Relaxed structures: GaTaO4

Biaxial strain was applied to GaTaO4 in the (001) plane. Positive strain is tensile. The atoms and the rest of the lattice relaxed, so that the only stress is the imposed one.

GaTaO4 (P2/c), relaxed in B3LYP:
{"group": "P2/c", "cell": {"a": 4.624, "b": 5.632, "c": 5.007, "beta": 90.23}, "sites": [["Ga", "2e", 0, 0.1623, 0.75], ["O", "4g", 0.2288, 0.1161, 0.4192], ["O", "4g", 0.2738, 0.3847, 0.9204], ["Ta", "2f", 0.5, 0.3214, 0.25]]}

GaTaO4 (P2/c), -2.4% biaxial strain in the (001) plane, relaxed in HSE06:
{"group": "P2/c", "cell": {"a": 4.486, "b": 5.438, "c": 5.061, "beta": 90.78}, "sites": [["Ga", "2e", 0, 0.1578, 0.75], ["O", "4g", 0.2296, 0.1133, 0.4214], ["O", "4g", 0.2703, 0.3852, 0.9208], ["Ta", "2f", 0.5, 0.3233, 0.25]]}

GaTaO4 (P2/c), -2.4% biaxial strain in the (001) plane, relaxed in PBEsol:
{"group": "P2/c", "cell": {"a": 4.487, "b": 5.441, "c": 5.065, "beta": 90.84}, "sites": [["Ga", "2e", 0, 0.1574, 0.75], ["O", "4g", 0.2303, 0.1127, 0.4224], ["O", "4g", 0.269, 0.3859, 0.9209], ["Ta", "2f", 0.5, 0.3241, 0.25]]}

GaTaO4 (P2/c), -2.4% biaxial strain in the (001) plane, relaxed in r2SCAN:
{"group": "P2/c", "cell": {"a": 4.484, "b": 5.441, "c": 5.064, "beta": 90.87}, "sites": [["Ga", "2e", 0, 0.1575, 0.75], ["O", "4g", 0.2298, 0.1127, 0.4221], ["O", "4g", 0.2689, 0.3852, 0.9205], ["Ta", "2f", 0.5, 0.3231, 0.25]]}

GaTaO4 (P2/c), -2.4% biaxial strain in the (001) plane, relaxed in B3LYP:
{"group": "P2/c", "cell": {"a": 4.513, "b": 5.496, "c": 5.105, "beta": 90.66}, "sites": [["Ga", "2e", 0, 0.1575, 0.75], ["O", "4g", 0.2294, 0.1145, 0.4194], ["O", "4g", 0.271, 0.3838, 0.9208], ["Ta", "2f", 0.5, 0.3243, 0.25]]}

GaTaO4 (P2/c), -1.2% biaxial strain in the (001) plane, relaxed in HSE06:
{"group": "P2/c", "cell": {"a": 4.541, "b": 5.505, "c": 5.012, "beta": 90.6}, "sites": [["Ga", "2e", 0, 0.1597, 0.75], ["O", "4g", 0.2291, 0.1139, 0.4206], ["O", "4g", 0.2718, 0.3856, 0.9202], ["Ta", "2f", 0.5, 0.322, 0.25]]}

GaTaO4 (P2/c), -1.2% biaxial strain in the (001) plane, relaxed in PBEsol:
{"group": "P2/c", "cell": {"a": 4.542, "b": 5.508, "c": 5.015, "beta": 90.69}, "sites": [["Ga", "2e", 0, 0.1594, 0.75], ["O", "4g", 0.2298, 0.1133, 0.4213], ["O", "4g", 0.2705, 0.3864, 0.9201], ["Ta", "2f", 0.5, 0.3227, 0.25]]}

GaTaO4 (P2/c), -1.2% biaxial strain in the (001) plane, relaxed in r2SCAN:
{"group": "P2/c", "cell": {"a": 4.539, "b": 5.508, "c": 5.015, "beta": 90.71}, "sites": [["Ga", "2e", 0, 0.1594, 0.75], ["O", "4g", 0.2294, 0.1132, 0.4212], ["O", "4g", 0.2704, 0.3856, 0.9199], ["Ta", "2f", 0.5, 0.3217, 0.25]]}

GaTaO4 (P2/c), -1.2% biaxial strain in the (001) plane, relaxed in B3LYP:
{"group": "P2/c", "cell": {"a": 4.569, "b": 5.564, "c": 5.056, "beta": 90.46}, "sites": [["Ga", "2e", 0, 0.1597, 0.75], ["O", "4g", 0.2291, 0.1152, 0.4191], ["O", "4g", 0.2724, 0.3842, 0.9204], ["Ta", "2f", 0.5, 0.3229, 0.25]]}

GaTaO4 (P2/c), +1.2% biaxial strain in the (001) plane, relaxed in HSE06:
{"group": "P2/c", "cell": {"a": 4.651, "b": 5.639, "c": 4.916, "beta": 90.16}, "sites": [["Ga", "2e", 0, 0.1647, 0.75], ["O", "4g", 0.2286, 0.1158, 0.4201], ["O", "4g", 0.2745, 0.3864, 0.9198], ["Ta", "2f", 0.5, 0.3193, 0.25]]}

GaTaO4 (P2/c), +1.2% biaxial strain in the (001) plane, relaxed in PBEsol:
{"group": "P2/c", "cell": {"a": 4.653, "b": 5.642, "c": 4.918, "beta": 90.3}, "sites": [["Ga", "2e", 0, 0.1641, 0.75], ["O", "4g", 0.229, 0.1149, 0.4201], ["O", "4g", 0.2734, 0.3874, 0.9191], ["Ta", "2f", 0.5, 0.32, 0.25]]}

GaTaO4 (P2/c), +1.2% biaxial strain in the (001) plane, relaxed in r2SCAN:
{"group": "P2/c", "cell": {"a": 4.649, "b": 5.642, "c": 4.918, "beta": 90.32}, "sites": [["Ga", "2e", 0, 0.1644, 0.75], ["O", "4g", 0.2288, 0.1148, 0.4204], ["O", "4g", 0.2731, 0.3864, 0.9192], ["Ta", "2f", 0.5, 0.3188, 0.25]]}

GaTaO4 (P2/c), +1.2% biaxial strain in the (001) plane, relaxed in B3LYP:
{"group": "P2/c", "cell": {"a": 4.68, "b": 5.699, "c": 4.96, "beta": 90.04}, "sites": [["Ga", "2e", 0, 0.1657, 0.75], ["O", "4g", 0.2287, 0.1173, 0.0801], ["O", "4g", 0.2751, 0.3852, 0.5794], ["Ta", "2f", 0.5, 0.3199, 0.25]]}

GaTaO4 (P2/c), +2.4% biaxial strain in the (001) plane, relaxed in HSE06:
{"group": "P2/c", "cell": {"a": 4.706, "b": 5.706, "c": 4.87, "beta": 90.15}, "sites": [["Ga", "2e", 0, 0.1685, 0.75], ["O", "4g", 0.2285, 0.1172, 0.0793], ["O", "4g", 0.2758, 0.3869, 0.5799], ["Ta", "2f", 0.5, 0.318, 0.25]]}

GaTaO4 (P2/c), +2.4% biaxial strain in the (001) plane, relaxed in PBEsol:
{"group": "P2/c", "cell": {"a": 4.708, "b": 5.709, "c": 4.871, "beta": 90.05}, "sites": [["Ga", "2e", 0, 0.1675, 0.75], ["O", "4g", 0.2288, 0.1162, 0.4202], ["O", "4g", 0.2747, 0.3879, 0.919], ["Ta", "2f", 0.5, 0.3187, 0.25]]}

GaTaO4 (P2/c), +2.4% biaxial strain in the (001) plane, relaxed in r2SCAN:
{"group": "P2/c", "cell": {"a": 4.705, "b": 5.708, "c": 4.872, "beta": 90.06}, "sites": [["Ga", "2e", 0, 0.1679, 0.75], ["O", "4g", 0.2286, 0.1161, 0.4208], ["O", "4g", 0.2744, 0.3869, 0.9194], ["Ta", "2f", 0.5, 0.3174, 0.25]]}

GaTaO4 (P2/c), +2.4% biaxial strain in the (001) plane, relaxed in B3LYP:
{"group": "P2/c", "cell": {"a": 4.736, "b": 5.767, "c": 4.913, "beta": 90.42}, "sites": [["Ga", "2e", 0, 0.1708, 0.75], ["O", "4g", 0.2287, 0.1191, 0.0785], ["O", "4g", 0.2763, 0.3859, 0.5787], ["Ta", "2f", 0.5, 0.3184, 0.25]]}

GaTaO4 (P2/c), +2.4% biaxial strain in the (001) plane, other dimensions held, relaxed in HSE06:
{"group": "P2/c", "cell": {"a": 4.706, "b": 5.706, "c": 4.963, "beta": 90.41}, "sites": [["Ga", "2e", 0, 0.1642, 0.75], ["O", "4g", 0.2282, 0.119, 0.4186], ["O", "4g", 0.2773, 0.385, 0.9199], ["Ta", "2f", 0.5, 0.32, 0.25]]}

GaTaO4 (P2/c), +2.4% biaxial strain in the (001) plane, other dimensions held, relaxed in PBEsol:
{"group": "P2/c", "cell": {"a": 4.708, "b": 5.709, "c": 4.966, "beta": 90.52}, "sites": [["Ga", "2e", 0, 0.1633, 0.75], ["O", "4g", 0.2285, 0.1183, 0.4184], ["O", "4g", 0.2764, 0.3859, 0.9191], ["Ta", "2f", 0.5, 0.321, 0.25]]}

GaTaO4 (P2/c), +2.4% biaxial strain in the (001) plane, other dimensions held, relaxed in r2SCAN:
{"group": "P2/c", "cell": {"a": 4.705, "b": 5.708, "c": 4.966, "beta": 90.54}, "sites": [["Ga", "2e", 0, 0.1639, 0.75], ["O", "4g", 0.2284, 0.1179, 0.4189], ["O", "4g", 0.2759, 0.3849, 0.9193], ["Ta", "2f", 0.5, 0.3195, 0.25]]}

GaTaO4 (P2/c), +2.4% biaxial strain in the (001) plane, other dimensions held, relaxed in B3LYP:
{"group": "P2/c", "cell": {"a": 4.735, "b": 5.767, "c": 5.008, "beta": 90.25}, "sites": [["Ga", "2e", 0, 0.166, 0.75], ["O", "4g", 0.2285, 0.1205, 0.4187], ["O", "4g", 0.2777, 0.384, 0.9209], ["Ta", "2f", 0.5, 0.3201, 0.25]]}
